Relaxed surfaces of LaTiNbO6 (P212121)

Miller indices refer to the conventional cell with roughly a = 11.0 Å, b = 7.6 Å, c = 5.5 Å. A slab's termination, or an adsorbate's site, needn't be the most stable one. Unless it was free, the lattice is the bulk crystal's, which may come from another functional.

A (201) slab (12 La, 12 Nb, 72 O and 12 Ti atoms), relaxed in r2SCAN:
108
Lattice="7.5651 0 0 0 15.497 0 0 0 26.9284" pbc="T T F"
O 5.691 0.552 7.804
O 7.246 13.658 7.835
O 1.899 11.998 8.005
O 4.05 13.688 7.999
La 5.729 3.101 8.342
O 1.869 15.329 8.389
Ti 3.915 15.374 8.418
Nb 7.511 15.432 8.448
Nb 0.151 11.88 8.614
O 0.188 9.954 8.708
O 5.655 11.553 8.738
Ti 3.749 11.863 8.728
O 4.215 4.946 8.764
O 7.13 4.972 8.803
O 3.537 9.995 8.823
O 3.63 1.989 8.883
O 0.138 1.94 8.951
La 1.886 8.446 9.637
La 5.627 9.309 9.785
O 1.887 5.928 10.175
O 7.281 15.147 10.247
O 4.072 15.301 10.245
O 4.051 7.518 10.334
Ti 7.515 5.508 10.386
Nb 3.825 5.579 10.4
O 3.392 12.343 10.438
O 0.447 12.388 10.38
O 7.303 7.505 10.459
O 5.667 2.236 10.584
Nb 3.679 1.977 10.76
Ti 0.072 2.056 10.86
O 1.871 1.302 11.061
O 5.664 5.293 11.129
La 1.943 14.329 11.067
O 0.42 3.748 11.28
O 3.324 3.743 11.295
O 7.153 9.88 11.707
O 4.193 9.859 11.788
O 5.679 12.237 11.912
O 1.896 8.403 11.982
La 5.703 14.758 12.093
Ti 3.855 11.566 12.175
Nb 7.512 11.657 12.262
Nb 7.561 7.983 12.51
O 1.894 11.369 12.498
O 4.145 1.155 12.621
O 7.194 1.216 12.605
O 3.494 6.179 12.634
Ti 3.714 8.027 12.598
O 0.279 6.136 12.719
O 5.665 7.767 12.816
O 0.282 13.687 12.798
O 3.513 13.754 12.782
La 1.863 4.424 13.359
La 5.645 5.304 13.57
O 1.883 1.961 14.112
O 4.065 11.539 14.13
O 7.295 11.471 14.146
O 4.061 3.592 14.209
Ti 7.497 1.701 14.33
O 7.277 3.549 14.294
O 3.411 8.513 14.323
O 0.362 8.574 14.307
Nb 3.778 1.745 14.419
O 5.676 13.856 14.431
Nb 3.729 13.568 14.666
La 1.921 10.467 14.835
Ti 0.073 13.659 14.753
O 5.679 1.325 14.946
O 1.896 12.989 15.017
O 0.41 15.367 15.14
O 3.37 15.346 15.221
O 4.202 5.981 15.648
O 7.106 5.985 15.633
O 1.881 4.436 15.799
O 5.653 8.427 15.868
La 5.726 10.897 15.862
Ti 3.854 7.673 16.068
Nb 7.462 7.751 16.168
O 1.884 7.493 16.344
O 3.52 2.224 16.47
Nb 0.042 4.15 16.528
Ti 3.732 4.22 16.542
O 4.23 12.838 16.548
O 7.174 12.883 16.491
O 0.268 2.211 16.594
O 0.289 9.925 16.683
O 3.499 10.078 16.681
O 5.669 3.8 16.753
La 1.844 0.42 17.144
La 5.668 1.283 17.291
O 7.412 7.74 18.045
O 3.921 7.789 17.978
O 3.347 4.757 18.125
O 7.32 15.23 18.105
O 0.433 4.783 18.164
Ti 7.531 13.363 18.2
O 1.872 13.673 18.19
O 3.971 15.272 18.221
Nb 3.933 13.346 18.315
Nb 3.728 9.793 18.481
Ti 0.132 9.852 18.51
O 5.651 9.896 18.54
La 1.946 6.628 18.586
O 0.267 11.538 18.929
O 5.681 13.227 18.924
O 1.909 9.176 19.124
O 3.464 11.568 19.094

A (010) slab (8 La, 8 Nb, 48 O and 8 Ti atoms), relaxed in r2SCAN:
72
Lattice="5.4587 0 0 0 10.9985 0 0 0 30.782" pbc="T T F"
O 3.164 1.296 7.723
O 3.723 9.338 7.827
La 1.721 10.42 7.891
O 5.105 3.025 9.062
O 0.666 8.56 9.114
O 5.379 0.218 9.304
Nb 3.913 1.574 9.355
O 0.193 5.761 9.462
Ti 4.296 9.308 9.501
Nb 1.095 4.06 9.949
O 2.575 5.296 9.934
Ti 1.523 7.095 9.914
O 2.864 10.731 9.896
O 2.221 2.463 10.03
O 3.315 7.83 10.086
La 1.161 0.546 11.516
O 4.362 1.611 11.545
La 4.232 6.003 11.545
O 4.96 9.626 11.54
O 0.483 4.131 11.645
O 1.041 7.133 11.62
O 2.118 2.37 13.068
O 3.339 7.839 13.054
O 2.825 10.721 13.147
O 2.563 5.24 13.246
Ti 3.944 1.665 13.326
Nb 4.308 9.495 13.265
Ti 1.197 3.843 13.638
O 5.324 0.291 13.692
Nb 1.559 7.022 13.714
O 0.073 5.808 13.799
O 4.851 3.158 13.897
O 0.626 8.685 13.928
O 3.279 1.365 15.337
O 1.624 3.921 15.412
La 3.885 5.028 15.424
O 2.18 6.864 15.445
O 3.835 9.42 15.37
La 1.574 10.527 15.358
O 4.832 3.186 16.854
O 0.608 8.658 16.885
O 5.386 0.308 16.983
Nb 3.899 1.522 17.068
O 0.135 5.79 17.09
Ti 4.262 9.342 17.144
Nb 1.151 3.996 17.517
Ti 1.515 7.164 17.456
O 2.896 10.739 17.537
O 2.634 5.222 17.635
O 2.119 2.34 17.728
O 3.34 7.869 17.714
O 4.976 9.63 19.137
La 1.227 0.504 19.237
O 4.417 1.634 19.162
O 0.499 4.126 19.242
O 1.096 7.111 19.237
La 4.297 6.045 19.266
O 2.143 2.331 20.696
O 3.237 7.962 20.752
Nb 4.364 9.559 20.833
O 2.884 10.795 20.848
Ti 3.936 1.596 20.868
O 2.594 5.231 20.886
O 5.266 0.262 21.32
Ti 1.163 3.809 21.281
Nb 1.545 7.073 21.427
O 0.08 5.717 21.479
O 4.793 3.061 21.668
O 0.353 8.525 21.72
La 3.738 4.92 22.891
O 1.735 3.839 22.955
O 2.295 6.795 23.059

A (021) slab (16 La, 16 Nb, 96 O and 16 Ti atoms), relaxed in r2SCAN with the first 64 atoms held:
144
Lattice="10.9985 0 0 0 13.2823 0 0 0 29.3986" pbc="T T F"
Ti 9.358 5.309 12.338
La 10.536 8.628 12.268
O 3.918 8.668 12.251
O 3.155 11.321 12.273
Nb 9.458 12.021 12.258
O 7.796 12.958 12.418
La 0.463 2.367 12.531
O 7.08 2.368 12.488
Nb 1.54 5.671 12.46
Ti 1.641 12.262 12.554
O 4.131 2.866 12.837
O 10.686 0.079 12.878
O 5.202 0.274 13.004
O 7.844 5.903 13.12
O 2.344 0.738 13.169
O 10.701 6.367 13.285
O 5.187 6.562 13.411
O 9.63 3.775 13.453
Ti 7.14 7.661 13.735
Nb 7.039 0.97 13.83
O 1.581 4.273 13.801
La 5.962 4.274 13.759
O 2.297 6.965 13.871
Ti 3.858 1.332 13.951
Nb 3.959 7.902 14.032
O 8.654 8.602 14.016
La 5.037 11.295 14.022
O 9.417 11.256 14.038
O 5.797 8.92 14.393
O 1.369 11.757 14.382
O 0.312 9.106 14.532
O 8.701 1.449 14.651
O 3.202 9.678 14.748
O 5.812 2.022 14.867
O 0.297 2.208 15.005
O 6.868 12.653 15.017
O 3.155 2.526 15.382
Nb 9.458 3.226 15.367
Ti 9.358 9.796 15.447
La 10.536 13.115 15.377
O 3.918 13.155 15.36
O 7.796 4.162 15.528
La 0.463 6.853 15.64
O 7.08 6.855 15.597
Nb 1.54 10.158 15.569
Ti 1.641 3.467 15.663
O 4.131 7.353 15.946
O 10.686 4.566 15.988
O 5.202 4.761 16.113
O 7.844 10.389 16.229
O 2.344 5.225 16.278
O 10.701 10.854 16.394
O 5.187 11.049 16.52
O 9.63 8.262 16.562
Ti 7.14 12.148 16.844
Nb 7.039 5.457 16.939
O 1.581 8.76 16.911
La 5.962 8.761 16.868
O 2.297 11.452 16.98
La 5.037 2.5 17.131
O 9.417 2.46 17.147
Ti 3.858 5.819 17.061
Nb 3.959 12.389 17.141
O 8.654 13.089 17.126
O 2.799 0.646 8.205
O 1.06 2.961 8.219
O 9.055 6.063 8.209
O 10.878 0.333 8.348
O 0.477 6.66 8.859
Nb 1.498 1.358 9.086
La 10.63 4.472 9.083
Nb 9.505 7.518 9.221
O 7.962 8.592 9.303
O 3.283 7.036 9.368
Ti 9.524 0.822 9.513
La 0.704 11.305 9.502
O 7.162 11.392 9.536
Ti 1.76 7.801 9.646
O 10.79 9.011 9.578
O 7.809 1.659 9.666
O 4.131 11.728 9.781
O 5.315 9.153 9.934
O 2.376 9.64 9.881
O 5.24 2.211 10.239
O 10.496 2.039 10.345
O 9.607 12.525 10.342
La 5.798 13.022 10.509
O 2.385 2.533 10.599
Nb 7.072 9.886 10.552
Ti 3.975 10.272 10.74
O 1.475 13.136 10.703
Ti 7.139 3.06 10.758
O 8.548 4.182 10.846
O 9.474 6.787 10.945
La 5.087 6.992 10.886
Nb 3.991 3.346 11.064
O 5.769 4.466 11.141
O 0.291 4.659 11.41
O 1.394 7.34 11.41
O 3.162 5.137 11.513
O 8.746 10.271 11.582
O 5.797 10.892 11.753
O 0.323 11.001 11.867
O 6.911 8.175 11.966
O 1.412 2.953 17.433
O 5.822 0.126 17.531
O 0.298 0.236 17.645
O 3.246 0.857 17.816
O 8.662 5.991 17.886
O 6.893 3.788 17.989
O 5.79 6.469 17.988
O 0.27 6.662 18.258
Nb 9.49 7.782 18.335
La 10.587 4.136 18.513
O 3.975 4.341 18.453
O 3.048 6.946 18.552
Ti 1.64 8.068 18.641
Ti 9.474 0.856 18.659
O 6.974 11.274 18.696
Nb 1.573 1.241 18.846
O 7.884 8.594 18.8
La 0.298 11.389 18.89
O 4.997 9.088 19.054
O 4.108 11.886 19.057
O 10.739 8.917 19.16
O 7.876 1.488 19.517
O 10.815 1.975 19.464
O 9.63 12.682 19.617
O 2.31 9.469 19.733
O 5.291 2.117 19.82
Ti 7.259 3.327 19.753
Ti 4.025 10.306 19.885
O 1.663 13.018 19.863
La 6.204 13.106 19.897
O 8.782 4.092 20.031
O 2.462 2.536 20.095
Nb 4.006 3.61 20.178
La 5.131 6.656 20.316
Nb 6.998 9.77 20.312
O 5.976 4.468 20.54
O 5.379 10.795 21.05
O 3.556 5.065 21.19
O 6.559 8.166 21.179
O 8.298 10.482 21.194

A (230) slab (20 La, 20 Nb, 120 O and 20 Ti atoms), relaxed in r2SCAN:
180
Lattice="5.4587 0 0 0 36.2992 0 0 0 27.1168" pbc="T T F"
O 1.633 1.138 7.257
O 1.486 29.361 7.492
O 4.126 11.274 7.592
O 3.089 33.345 7.743
O 4.699 5.933 8.035
O 4.837 35.606 8.129
O 3.051 19.621 8.168
O 0.358 17.575 8.445
O 1.872 26.103 8.527
La 1.745 31.557 8.515
Nb 0.942 0.287 8.596
Nb 1.279 27.958 8.624
O 3.027 8.266 8.727
Ti 4.019 9.857 8.658
La 3.726 13.12 8.836
O 1.285 4.263 8.914
Ti 4.167 18.473 8.877
O 4.829 22.21 8.86
La 4.549 3.66 9.023
O 4.993 27.781 9.028
O 0.024 8.871 9.095
O 3.845 30.79 9.095
Nb 3.844 34.25 9.115
O 1.493 12.811 9.255
La 1.378 21.01 9.291
Nb 4.447 7.047 9.408
O 2.13 35.35 9.404
O 3.138 17.17 9.569
O 5.369 33.105 9.558
Ti 1.291 16.591 9.682
O 2.294 23.339 9.675
O 0.429 1.606 9.845
O 0.064 15.15 9.836
Ti 1.329 24.876 9.837
O 3.347 10.704 10.124
O 5.033 19.537 10.139
O 4.976 24.647 10.129
O 3.525 5.459 10.208
O 2.173 28.484 10.172
O 0.742 6.615 10.311
Ti 4.176 22.873 10.312
O 2.88 32.881 10.38
O 2.556 14.873 10.492
Nb 1.651 4.933 10.623
Ti 4.307 31.529 10.596
O 0.719 30.747 10.669
La 1.666 8.814 10.915
O 4.711 12.857 10.933
Nb 1.151 13.645 10.932
La 3.976 26.9 10.913
O 2.622 3.051 10.995
O 4.397 35.322 11.031
O 2.994 21.177 11.055
O 0.12 3.858 11.25
O 0.911 17.287 11.277
O 1.781 25.806 11.299
O 3.883 7.908 11.355
O 0.024 21.914 11.369
La 1.127 34.277 11.477
Ti 1.203 1.962 11.662
Ti 1.662 29.642 11.737
La 4.251 16.018 11.799
O 3.395 30.364 11.805
Nb 4.371 20.091 11.924
O 2.098 0.403 11.96
Nb 3.922 11.422 12.018
O 2.074 12.333 11.995
O 5.416 10.257 12.059
O 0.23 28.243 12.112
O 3.389 18.506 12.202
O 3.388 23.609 12.336
O 4.969 32.626 12.342
O 4.867 1.451 12.414
O 2.146 5.416 12.504
O 0.565 14.622 12.602
Ti 3.918 36.24 12.619
O 0.716 19.669 12.658
O 2.88 9.902 12.799
O 2.743 27.958 12.799
La 3.904 3.812 12.984
O 0.676 7.736 13.021
O 4.958 25.841 12.977
Ti 4.342 8.478 13.097
Nb 1.558 17.974 13.209
La 1.658 21.928 13.165
Nb 1.224 26.861 13.264
O 2.78 34.251 13.268
O 1.606 2.737 13.453
O 1.185 30.366 13.48
O 2.568 16.255 13.561
O 3.914 20.93 13.637
O 5.297 35.041 13.556
O 4.335 12.259 13.664
O 0.051 17.045 13.849
Nb 3.953 24.434 13.853
Nb 4.287 33.321 13.908
Ti 1.613 6.518 14.02
La 4.388 29.368 13.951
O 3.406 7.26 14.096
La 1.175 11.184 14.133
O 2.228 25.454 14.14
O 0.151 5.094 14.318
O 0.014 23.337 14.318
O 3.294 0.374 14.515
Ti 1.189 15.055 14.498
O 3.445 31.626 14.458
O 4.875 9.58 14.613
O 2.137 13.545 14.702
O 2.239 18.67 14.775
O 0.658 27.686 14.781
O 0.66 32.789 14.915
O 2.959 23.053 15.005
O 4.804 2.663 15.121
Nb 1.193 3.574 15.098
O 2.687 4.74 15.058
O 4.828 14.593 15.157
Nb 1.642 31.205 15.193
O 0.666 20.932 15.312
La 1.522 35.278 15.318
Ti 4.391 21.653 15.38
Ti 3.933 13.035 15.455
La 3.856 17.018 15.64
O 2.753 29.381 15.748
O 1.153 7.089 15.761
O 4.51 25.489 15.818
O 3.64 34.009 15.84
O 2.85 11.138 15.867
O 5.351 11.945 16.121
O 1.667 15.974 16.086
O 0.265 30.118 16.062
Nb 3.881 1.351 16.185
O 1.982 2.139 16.183
La 4.396 6.182 16.202
La 1.247 24.395 16.204
O 3.449 20.549 16.448
Nb 4.381 10.063 16.493
Ti 1.577 19.767 16.521
O 5.285 0.123 16.625
O 0.15 18.414 16.737
O 3.472 8.381 16.806
Ti 1.446 28.422 16.805
O 0.796 9.537 16.909
O 4.903 22.812 16.945
O 0.617 4.292 16.993
O 2.247 26.648 16.988
O 2.304 31.759 16.978
O 3.158 13.39 17.272
Ti 4.058 26.419 17.28
O 2.793 36.145 17.281
O 5.023 27.956 17.442
Ti 4.02 34.704 17.434
O 0.408 34.126 17.548
O 2.64 18.19 17.559
Nb 1.717 7.949 17.709
O 4.86 15.946 17.712
La 4.107 30.285 17.825
O 4.223 2.185 17.862
O 2.754 6.125 18.022
Nb 1.115 17.045 18.002
O 1.116 20.506 18.022
La 1.82 11.336 18.094
O 2.263 23.515 18.089
O 4.015 10.733 18.203
Ti 1.437 32.823 18.24
La 0.997 1.877 18.281
O 2.1 29.086 18.257
O 0.298 6.73 18.39
Ti 1.29 5.139 18.459
Nb 3.671 14.71 18.521
Nb 4.009 23.338 18.493
La 4.474 19.738 18.602
O 4.601 25.192 18.589
O 3.087 33.72 18.672
O 0.322 31.674 18.949
O 2.107 15.69 18.988
O 1.969 9.064 19.081
O 0.36 17.95 19.374
O 1.397 3.722 19.525
O 4.215 21.934 19.625
O 4.362 13.858 19.859

A (301) slab (16 La, 16 Nb, 96 O and 16 Ti atoms), relaxed in r2SCAN:
144
Lattice="7.5651 0 0 0 19.7267 0 0 0 27.8335" pbc="T T F"
O 4.184 10.113 7.656
O 3.133 1.514 7.946
O 4.046 4.65 8.364
O 1.838 16.735 8.409
O 7.466 4.564 8.456
O 3.964 18.392 8.583
O 7.148 18.387 8.607
La 2.03 3.431 8.74
O 0.135 14.602 8.746
O 3.499 14.652 8.823
O 5.791 6.676 8.979
Nb 0.132 16.505 9.017
Ti 3.709 0.345 9.127
O 5.7 1.047 9.101
O 5.615 16.177 9.074
Ti 3.746 16.544 9.074
O 1.798 10.411 9.223
Nb 3.856 10.021 9.341
La 1.868 12.972 9.272
O 1.967 5.912 9.365
Ti 0.088 6.13 9.421
Nb 4.024 6.257 9.377
Nb 7.399 0.228 9.59
La 5.558 13.796 9.64
O 1.762 0.014 9.668
La 5.781 3.385 9.734
O 3.467 8.098 9.865
Ti 0.065 9.902 9.887
O 3.985 11.929 9.934
O 0.41 8.082 9.967
O 5.746 9.698 9.999
O 7.299 11.939 9.988
O 0.272 2.197 10.302
O 3.48 2.596 10.46
O 0.437 16.7 10.848
O 3.392 16.665 10.865
O 7.203 5.291 10.982
O 4.351 5.364 10.993
O 4.037 0.029 11.293
O 7.204 19.485 11.359
O 1.88 12.461 11.616
O 0.312 10.082 11.741
O 4.177 13.946 11.745
O 7.107 13.988 11.702
O 3.475 10.112 11.845
La 1.968 18.534 11.835
La 1.945 8.162 11.94
O 5.69 2.202 11.991
Nb 7.507 12.105 12.046
Nb 3.8 1.816 12.13
Ti 3.658 11.938 12.102
Ti 0.125 1.886 12.326
O 5.66 11.637 12.313
O 5.66 16.265 12.323
O 1.868 1.208 12.388
Ti 3.808 15.552 12.4
O 1.964 5.731 12.492
La 5.616 9.172 12.503
Nb 7.486 15.708 12.591
O 1.877 15.285 12.711
Ti 7.457 5.302 12.834
Nb 3.764 5.334 12.907
O 4.098 7.341 13.003
O 7.318 7.309 12.962
La 5.67 18.717 13.033
O 0.479 3.482 13.085
O 3.377 3.458 13.235
O 5.731 4.973 13.35
O 0.258 17.504 13.475
O 3.499 17.585 13.46
O 4.162 0.762 13.937
O 7.175 0.85 13.894
O 3.392 12.079 13.939
O 0.379 12.167 13.897
O 7.282 15.071 14.373
O 4.041 15.152 14.359
O 1.948 7.956 14.484
O 7.16 9.471 14.599
O 4.261 9.447 14.748
O 0.315 5.588 14.831
La 1.888 13.939 14.801
O 3.535 5.62 14.871
Nb 7.547 7.596 14.926
Ti 3.675 7.628 14.999
O 5.66 17.371 15.122
Nb 3.703 16.948 15.243
La 1.833 3.758 15.33
O 5.746 7.198 15.342
O 5.65 11.722 15.445
Ti 0.025 17.104 15.433
O 1.877 1.292 15.52
Ti 3.908 11.044 15.508
O 1.877 16.391 15.51
Ti 7.441 0.992 15.731
Nb 0.018 11.113 15.704
Nb 3.725 0.825 15.788
O 1.908 10.727 15.842
La 5.728 4.768 15.894
O 7.258 2.817 15.988
La 5.751 14.122 15.999
O 4.094 2.848 16.092
O 0.395 18.71 16.088
O 3.324 18.668 16.132
O 5.663 0.468 16.217
O 0.254 12.9 16.54
O 3.422 13.171 16.474
O 0.568 7.565 16.84
O 3.42 7.639 16.851
O 4.22 15.956 16.985
O 7.174 15.991 16.968
O 7.263 10.333 17.374
O 4.055 10.732 17.531
O 3.516 0.99 17.846
O 1.963 3.231 17.834
O 0.202 1.001 17.899
Ti 3.848 3.027 17.947
O 4.193 4.847 17.867
O 7.249 4.831 17.968
La 1.999 9.544 18.099
Nb 3.616 12.702 18.243
O 5.544 12.916 18.165
La 1.775 18.86 18.193
Ti 3.871 6.799 18.412
Nb 0.074 2.908 18.493
Nb 0.242 6.672 18.456
O 5.749 7.018 18.469
O 5.581 2.518 18.61
La 5.65 19.684 18.561
O 1.917 11.882 18.733
Ti 7.492 12.584 18.706
Ti 7.528 16.113 18.76
Nb 3.915 16.151 18.816
O 1.832 16.479 18.76
O 2.009 6.253 18.855
O 7.281 18.004 19.011
La 5.812 9.498 19.094
O 3.918 18.054 19.088
O 3.365 14.269 19.226
O 0.181 14.264 19.25
O 3.684 8.366 19.378
O 5.62 15.921 19.424
O 0.263 8.279 19.469
O 6.916 11.415 19.888
O 0.402 2.817 20.178

A (120) slab (12 La, 12 Nb, 72 O and 12 Ti atoms), relaxed in r2SCAN:
108
Lattice="5.4587 0 0 0 23.2616 0 0 0 25.8854" pbc="T T F"
O 1.405 6.997 7.369
O 3.251 17.57 7.842
O 4.578 23.019 7.866
O 1.763 3.653 8.013
O 3.119 10.834 7.987
O 0.32 15.503 7.994
Ti 1.772 16.779 8.232
La 1.085 21.896 8.275
Nb 1.197 5.489 8.357
O 4.908 5.249 8.731
La 1.706 9.026 8.656
O 5.012 12.922 8.703
O 5.102 20.205 8.803
O 2.135 0.813 8.854
O 2.602 15.313 9.045
O 3.815 8.19 9.136
Ti 1.187 2.333 9.194
Nb 0.976 14.126 9.218
Ti 3.985 0.277 9.433
O 4.835 2.029 9.428
Nb 3.828 11.617 9.447
O 1.11 17.652 9.681
O 2.14 12.689 9.81
O 2.094 5.823 9.943
O 5.348 10.412 9.867
O 2.902 21.712 9.868
La 4.321 16.716 9.959
O 5.405 22.456 10.275
La 3.879 4.211 10.512
Nb 4.355 20.503 10.459
O 2.859 10.158 10.612
O 1.655 3.071 10.746
O 0.682 7.996 10.71
Ti 4.299 8.783 10.691
O 0.358 14.869 10.737
O 3.37 18.914 10.72
O 0.66 19.961 11.312
O 3.286 0.717 11.447
O 4.356 12.478 11.537
Ti 1.617 6.817 11.719
Nb 1.583 18.272 11.684
O 3.366 7.5 11.787
La 1.149 11.436 11.846
O 0.145 5.36 11.857
O 2.579 16.5 11.854
La 1.615 22.125 12.114
O 0.071 17.229 12.198
O 4.868 2.859 12.406
O 3.89 21.183 12.411
O 2.66 4.998 12.513
O 4.987 9.694 12.565
O 2.118 13.725 12.648
Ti 1.195 15.309 12.744
Nb 1.129 3.856 12.816
Nb 3.859 1.344 13.07
Ti 3.924 13.153 13.142
O 4.848 14.737 13.238
O 2.257 18.768 13.32
O 5.389 0.202 13.373
O 2.139 2.342 13.48
O 1.161 7.279 13.475
O 2.8 11.232 13.687
La 4.345 6.337 13.771
O 5.308 11.962 14.031
La 3.878 17.026 14.039
O 2.874 23.102 14.029
O 0.637 20.962 14.098
Nb 4.313 10.19 14.202
Ti 4.346 21.645 14.166
O 1.627 15.984 14.348
O 0.556 4.483 14.438
O 3.389 8.501 14.573
O 4.385 2.129 15.139
O 3.088 13.593 15.148
O 0.641 9.548 15.165
Ti 1.57 19.678 15.195
O 3.412 20.466 15.175
O 0.129 18.304 15.273
La 1.15 0.99 15.373
Nb 1.626 7.959 15.427
O 2.676 6.006 15.61
La 1.592 11.746 15.927
O 4.823 22.639 15.943
O 0.172 6.749 16.018
O 2.619 18.05 16.018
O 4.869 15.773 16.076
O 3.839 10.81 16.205
Nb 1.099 16.845 16.439
O 2.105 3.171 16.458
Ti 1.255 4.923 16.452
Ti 3.916 2.867 16.691
Nb 3.705 14.336 16.668
O 1.086 20.271 16.749
O 5.331 13.149 16.841
O 4.864 4.387 17.032
O 2.373 8.257 17.082
O 2.283 15.54 17.183
La 4.435 19.435 17.229
O 2.178 23.213 17.155
Nb 3.927 22.973 17.529
La 3.815 6.566 17.611
Ti 4.502 11.683 17.653
O 4.492 1.547 17.873
O 3.05 12.959 17.891
O 0.39 17.628 17.898
O 1.849 5.443 18.02
O 0.521 10.892 18.044
O 4.134 21.465 18.517

A (101) slab (12 La, 12 Nb, 72 O and 12 Ti atoms), relaxed in r2SCAN:
108
Lattice="7.5651 0 0 0 12.2786 0 0 0 32.9871" pbc="T T F"
O 5.7 11.746 7.66
O 1.791 11.538 8.008
O 7.291 9.404 8.272
Ti 3.87 11.249 8.298
Nb 7.447 11.213 8.275
O 3.964 9.539 8.416
O 1.893 7.99 9.102
Nb 0.161 8.057 9.75
Ti 3.738 8.131 9.825
O 5.668 7.895 9.94
O 7.366 11.656 10.035
O 3.936 11.788 9.972
O 0.175 6.294 10.422
O 3.55 6.415 10.503
O 0.482 9.173 11.197
O 3.366 9.184 11.243
La 1.966 11.239 11.268
La 5.615 6.106 11.69
La 1.894 5.172 11.758
La 5.695 12.086 11.902
O 4.152 1.657 12.041
O 7.181 1.695 12.045
O 4.05 4.591 12.713
O 5.677 9.595 12.659
O 7.31 4.625 12.831
O 0.28 11.237 13.034
O 3.518 11.278 13.015
O 1.89 3.034 13.077
Ti 3.796 9.049 13.193
Nb 7.446 9.18 13.225
O 7.157 7.293 13.259
Ti 7.513 2.703 13.4
Nb 3.84 2.779 13.418
O 4.187 7.299 13.355
O 1.9 8.967 13.534
O 1.901 5.955 13.958
O 5.676 2.764 14.151
O 5.675 11.98 14.497
Nb 0.005 5.751 14.602
Ti 3.702 5.834 14.686
O 0.427 1.346 14.785
O 3.355 1.348 14.834
Nb 3.809 11.782 14.877
Ti 0.123 11.868 14.922
O 5.674 5.654 14.956
O 4.07 9.646 15.009
O 7.279 9.593 15.06
O 3.504 4.078 15.302
O 1.882 11.314 15.338
O 0.283 4.07 15.395
O 0.409 6.881 16.123
La 1.924 8.936 16.059
O 3.378 6.811 16.174
La 1.869 2.632 16.51
La 5.652 3.58 16.477
O 7.16 11.68 16.813
La 5.706 9.554 16.928
O 4.192 11.609 16.864
O 4.065 2.142 17.592
O 5.665 7.176 17.649
O 7.286 2.133 17.685
O 3.496 8.898 17.927
O 1.891 0.558 18.031
O 0.287 8.845 17.978
Ti 3.905 6.623 18.065
Nb 0.026 6.708 18.111
O 4.21 4.866 18.202
O 7.137 4.863 18.153
Ti 7.485 0.378 18.301
Nb 3.788 0.46 18.385
O 1.892 6.51 18.49
O 1.894 3.448 18.836
O 5.683 0.256 19.029
O 5.682 9.523 19.453
Nb 0.058 3.432 19.569
Ti 3.73 3.509 19.588
O 0.404 11.191 19.632
O 3.374 11.197 19.728
Nb 3.664 9.311 19.762
Ti 0.014 9.441 19.794
O 5.672 3.177 19.91
O 7.301 7.212 19.972
O 4.063 7.253 19.953
O 3.527 1.587 20.156
O 0.268 1.621 20.274
O 1.894 8.895 20.328
O 3.399 4.517 20.943
O 0.369 4.555 20.947
La 1.912 6.405 21.085
La 5.677 1.039 21.229
La 1.832 0.106 21.298
La 5.749 7.252 21.719
O 7.148 9.306 21.744
O 4.265 9.317 21.79
O 7.333 12.075 22.484
O 3.958 12.196 22.565
O 0.153 6.702 23.015
O 3.583 6.834 22.952
O 1.885 10.595 23.047
Nb 3.943 10.433 23.237
Ti 7.52 10.359 23.162
O 5.676 10.5 23.885
O 0.182 8.951 24.571
Ti 0.088 7.241 24.689
Nb 3.665 7.278 24.712
O 3.508 9.086 24.715
O 5.574 6.952 24.979
O 1.918 6.744 25.327
